Relaxed structures: Ta(110) on MgF2(101) (rutile structure)

The metal film is strained to fit the substrate, and the learned potential PET-MAD placed it. DFT then relaxed the substrate's upper half and the film's two nearest planes, with the rest of the film rigid.

The interface (48 F, 24 Mg and 40 Ta atoms), relaxed in r2SCAN+rVV10:
112
Lattice="0 4.6043 0 -16.549 0 0 0 0 29.4624" pbc="T T F"
F -15.551 3.222 5.502
F -10.035 3.222 5.502
F -4.519 3.222 5.502
F -12.792 3.686 5.5
F -7.276 3.686 5.5
F -1.76 3.686 5.5
Mg -11.571 2.434 6.284
Mg -6.055 2.434 6.284
Mg -0.538 2.434 6.284
Mg -14.328 4.47 6.286
Mg -8.812 4.47 6.286
Mg -3.295 4.47 6.286
F -15.969 0.9 6.948
F -10.453 0.9 6.948
F -4.936 0.9 6.948
F -13.21 1.402 6.948
F -7.694 1.402 6.948
F -2.177 1.402 6.948
F -11.699 3.208 8.078
F -6.182 3.208 8.078
F -0.666 3.208 8.078
F -14.456 3.697 8.079
F -8.939 3.697 8.079
F -3.423 3.697 8.079
Mg -16.056 0.027 8.784
Mg -10.54 0.027 8.784
Mg -5.024 0.027 8.784
Mg -13.298 2.274 8.785
Mg -7.782 2.274 8.785
Mg -2.265 2.274 8.785
F -12.131 0.908 9.56
F -6.615 0.908 9.56
F -1.098 0.908 9.56
F -14.889 1.394 9.56
F -9.373 1.394 9.56
F -3.857 1.394 9.56
F -13.352 3.178 10.581
F -7.849 3.193 10.577
F -2.321 3.2 10.561
F -16.101 3.724 10.569
F -10.604 3.715 10.585
F -5.089 3.708 10.565
Mg -1.164 0.013 11.292
Mg -14.96 2.293 11.325
Mg -3.929 2.308 11.313
Mg -6.688 4.601 11.344
Mg -9.452 2.3 11.364
Mg -12.214 4.598 11.359
F -13.862 0.851 12.104
F -8.263 0.905 12.147
F -2.752 0.916 12.066
F -11.071 1.409 12.135
F -5.478 1.374 12.125
F -0.055 1.449 12.052
F -15.047 3.148 13.123
F -9.551 3.235 13.136
F -3.973 3.253 13.074
F -6.764 3.613 13.089
F -12.322 3.692 13.148
F -1.206 3.76 13.071
Mg -0.151 2.352 13.83
Mg -2.784 4.596 13.818
Mg -11.177 2.314 13.933
Mg -5.517 2.338 13.886
Mg -13.987 4.558 13.906
Mg -8.323 4.551 13.924
F -15.721 0.832 14.532
F -9.832 1.013 14.572
F -4.191 1.023 14.636
F -6.883 1.171 14.582
F -12.816 1.348 14.569
F -1.74 1.51 14.618
Ta -16.257 0.935 16.682
Ta -6.563 1.064 16.741
Ta -3.195 1.114 16.67
Ta -12.997 1.124 16.763
Ta -9.783 1.077 16.753
Ta -14.695 3.326 17.042
Ta -1.479 3.336 16.993
Ta -8.127 3.325 17.074
Ta -11.404 3.468 17.08
Ta -4.821 3.455 17.061
Ta -4.782 1.089 19.134
Ta -1.481 1.057 19.106
Ta -14.731 1.051 19.155
Ta -11.417 1.095 19.185
Ta -8.102 1.063 19.178
Ta -16.385 3.367 19.219
Ta -6.445 3.376 19.247
Ta -3.123 3.377 19.207
Ta -13.075 3.376 19.254
Ta -9.76 3.383 19.261
Ta -16.377 1.076 21.52
Ta -13.067 1.076 21.52
Ta -9.758 1.076 21.52
Ta -6.448 1.076 21.52
Ta -3.138 1.076 21.52
Ta -14.722 3.378 21.52
Ta -11.412 3.378 21.52
Ta -8.103 3.378 21.52
Ta -4.793 3.378 21.52
Ta -1.483 3.378 21.52
Ta -14.722 1.076 23.85
Ta -11.412 1.076 23.85
Ta -8.103 1.076 23.85
Ta -4.793 1.076 23.85
Ta -1.483 1.076 23.85
Ta -16.377 3.378 23.85
Ta -13.067 3.378 23.85
Ta -9.758 3.378 23.85
Ta -6.448 3.378 23.85
Ta -3.138 3.378 23.85

The substrate's slab alone (48 F and 24 Mg atoms), relaxed in r2SCAN+rVV10:
72
Lattice="0 4.6043 0 -16.549 0 0 0 0 29.4624" pbc="T T F"
F -15.551 3.222 5.502
F -10.035 3.222 5.502
F -4.519 3.222 5.502
F -12.792 3.686 5.5
F -7.276 3.686 5.5
F -1.76 3.686 5.5
Mg -11.571 2.434 6.284
Mg -6.055 2.434 6.284
Mg -0.538 2.434 6.284
Mg -14.328 4.47 6.286
Mg -8.812 4.47 6.286
Mg -3.295 4.47 6.286
F -15.969 0.9 6.948
F -10.453 0.9 6.948
F -4.936 0.9 6.948
F -13.21 1.402 6.948
F -7.694 1.402 6.948
F -2.177 1.402 6.948
F -11.699 3.208 8.078
F -6.182 3.208 8.078
F -0.666 3.208 8.078
F -14.456 3.697 8.079
F -8.939 3.697 8.079
F -3.423 3.697 8.079
Mg -16.056 0.027 8.784
Mg -10.54 0.027 8.784
Mg -5.024 0.027 8.784
Mg -13.298 2.274 8.785
Mg -7.782 2.274 8.785
Mg -2.265 2.274 8.785
F -12.131 0.908 9.56
F -6.615 0.908 9.56
F -1.098 0.908 9.56
F -14.889 1.394 9.56
F -9.373 1.394 9.56
F -3.857 1.394 9.56
F -13.373 3.21 10.561
F -7.857 3.21 10.561
F -2.34 3.21 10.561
F -16.131 3.696 10.561
F -10.615 3.696 10.561
F -5.098 3.696 10.561
Mg -14.965 2.33 11.335
Mg -9.449 2.33 11.335
Mg -3.933 2.33 11.335
Mg -12.206 4.577 11.334
Mg -6.69 4.577 11.334
Mg -1.173 4.577 11.334
F -13.809 0.906 12.041
F -8.292 0.906 12.041
F -2.776 0.906 12.041
F -11.05 1.397 12.043
F -5.534 1.397 12.043
F -0.017 1.397 12.043
F -15.05 3.2 13.174
F -9.534 3.2 13.174
F -4.018 3.2 13.174
F -12.291 3.71 13.174
F -6.775 3.71 13.174
F -1.258 3.71 13.174
Mg -13.933 0.135 13.835
Mg -8.417 0.135 13.835
Mg -2.9 0.135 13.835
Mg -11.174 2.171 13.835
Mg -5.658 2.171 13.835
Mg -0.142 2.171 13.835
F -15.473 0.914 14.618
F -9.957 0.914 14.618
F -4.441 0.914 14.618
F -12.716 1.392 14.618
F -7.2 1.392 14.618
F -1.684 1.392 14.618

The strained film alone (40 Ta atoms), relaxed in r2SCAN+rVV10:
40
Lattice="0 4.6043 0 -16.549 0 0 0 0 29.4624" pbc="T T F"
Ta -16.363 0.871 17.019
Ta -13.053 0.871 17.019
Ta -9.743 0.871 17.019
Ta -6.433 0.871 17.019
Ta -3.123 0.871 17.019
Ta -14.708 3.173 17.019
Ta -11.398 3.173 17.019
Ta -8.088 3.173 17.019
Ta -4.778 3.173 17.019
Ta -1.468 3.173 17.019
Ta -14.71 0.869 19.262
Ta -11.4 0.869 19.262
Ta -8.09 0.869 19.262
Ta -4.781 0.869 19.262
Ta -1.471 0.869 19.262
Ta -16.365 3.171 19.262
Ta -13.055 3.171 19.262
Ta -9.745 3.171 19.262
Ta -6.435 3.171 19.262
Ta -3.126 3.171 19.262
Ta -16.366 0.868 21.569
Ta -13.056 0.868 21.569
Ta -9.746 0.868 21.569
Ta -6.436 0.868 21.569
Ta -3.126 0.868 21.569
Ta -14.711 3.17 21.569
Ta -11.401 3.17 21.569
Ta -8.091 3.17 21.569
Ta -4.781 3.17 21.569
Ta -1.472 3.17 21.569
Ta -14.711 0.868 23.899
Ta -11.401 0.868 23.899
Ta -8.091 0.868 23.899
Ta -4.781 0.868 23.899
Ta -1.472 0.868 23.899
Ta -16.366 3.17 23.899
Ta -13.056 3.17 23.899
Ta -9.746 3.17 23.899
Ta -6.436 3.17 23.899
Ta -3.126 3.17 23.899
